Relaxed structures: GaAs0.3125Sb0.6875/In0.1875Al0.6875Ga0.125As on In0.25Ga0.75As(001)

Each layer is strained to the substrate's lattice, and an alloy is one quasirandom cell.

Bulk In0.1875Al0.6875Ga0.125As, strained in its (001) plane (11 Al, 16 As, 2 Ga and 3 In atoms), relaxed in r2SCAN+rVV10:
32
Lattice="8.1459 0 0 0 8.1459 0 0 0 11.4382" pbc="T T T"
Al 4.103 4.103 0.714
Al 8.118 4.107 0.714
Al 4.105 8.116 0.714
In 8.113 8.113 0.715
As 2.036 4.173 2.059
As 2.134 8.049 2.144
As 6.111 4.087 2.169
As 6.009 8.141 2.255
In 2.05 2.056 3.597
Al 6.094 2.054 3.607
Al 2.052 6.093 3.593
Al 6.095 6.098 3.598
As 4.083 6.095 5.004
As 8.134 6.104 4.979
As 4.168 2.044 5.115
As 8.053 2.037 5.088
Al 4.102 4.102 6.435
Al 8.112 4.102 6.434
Al 4.102 8.111 6.435
Ga 8.113 8.11 6.436
As 2.044 4.164 7.754
As 2.037 8.055 7.782
As 6.096 4.083 7.863
As 6.104 8.135 7.888
In 2.056 2.05 9.274
Al 6.093 2.052 9.275
Ga 2.054 6.094 9.259
Al 6.098 6.095 9.266
As 8.139 6.013 10.615
As 8.049 2.135 10.725
As 4.089 6.11 10.699
As 4.173 2.035 10.809

A superlattice of the two layers (17 Al, 33 As, 26 Ga, 5 In and 15 Sb atoms), relaxed in r2SCAN:
96
Lattice="8.1459 0 0 0 8.1459 0 0 0 35.6145" pbc="T T T"
Ga 8.131 4.12 0.728
Ga 4.083 4.084 0.824
Ga 0.054 8.099 0.846
Ga 4.009 8.123 0.896
Sb 2 4.083 2.344
As 2.009 8.115 2.347
Sb 6.143 4.12 2.387
Sb 6.127 8.104 2.438
Ga 1.948 1.939 3.811
Ga 6.224 2.064 3.942
Ga 2.025 6.182 3.901
Ga 6.112 6.086 4.072
As 0.053 2.041 5.375
Sb 4.045 2.042 5.363
As 0.044 6.107 5.395
As 4.022 6.097 5.391
Ga 0.015 0.004 6.758
Ga 0.094 4.075 6.831
Ga 4.067 8.055 6.831
Ga 3.967 4.154 6.907
As 2.014 4.092 8.381
Sb 6.12 4.088 8.408
Sb 2.021 8.141 8.391
Sb 6.132 8.133 8.377
Ga 2.03 2.141 9.871
Ga 2.019 6.018 9.89
Ga 6.11 2.013 9.991
Ga 6.127 6.136 10.013
Sb 4.028 2.021 11.538
Sb 4.032 6.126 11.545
Sb 0.041 2.031 11.556
Sb 0.043 6.117 11.558
Ga 4.077 4.069 13.103
Ga 8.142 4.086 13.128
Ga 3.945 0.005 13.212
Ga 0.125 8.132 13.196
Sb 2.047 4.085 14.695
Sb 6.1 4.083 14.701
Sb 6.121 8.143 14.688
As 2.022 8.127 14.756
Ga 1.978 1.969 16.201
Ga 6.189 2.042 16.279
Ga 6.088 6.113 16.314
Ga 2.057 6.168 16.277
As 0.03 2.118 17.688
As 8.144 6.037 17.651
Sb 4.06 2.017 17.777
As 4.078 6.133 17.752
Al 0.003 4.099 19.154
In 8.125 8.132 19.194
Al 4.073 4.188 19.252
Al 4.092 8.034 19.296
As 6.135 4.083 20.638
As 2.011 4.196 20.591
As 2.106 8.027 20.694
As 6.039 8.139 20.771
In 2.05 2.06 22.112
Al 6.097 2.061 22.113
Al 6.12 6.085 22.105
Al 2.027 6.089 22.151
As 4.096 6.089 23.515
As 8.123 6.097 23.535
As 4.173 2.047 23.628
As 8.051 2.041 23.608
Al 4.106 4.101 24.96
Al 8.11 4.093 24.976
Al 4.106 8.109 24.952
Ga 8.108 8.118 24.97
As 2.048 4.158 26.286
As 2.041 8.058 26.312
As 6.094 4.078 26.4
As 6.099 8.138 26.423
In 2.057 2.05 27.819
Al 6.093 2.052 27.816
Ga 2.053 6.091 27.794
Al 6.098 6.094 27.799
As 8.134 6.01 29.157
As 4.093 6.106 29.237
As 8.044 2.137 29.274
As 4.179 2.038 29.353
Al 4.112 4.104 30.702
Al 8.106 4.11 30.708
Al 4.107 8.114 30.686
In 8.108 8.109 30.701
As 2.04 4.173 32.032
As 2.142 8.052 32.114
As 6.103 4.091 32.193
As 5.999 8.133 32.242
Al 6.087 2.032 33.612
In 2.052 2.058 33.57
Al 2.068 6.095 33.558
Al 6.079 6.116 33.624
As 0.022 6.139 34.939
As 4.051 6.109 35.036
As 4.15 2.025 35.115
As 8.063 2.01 35.068
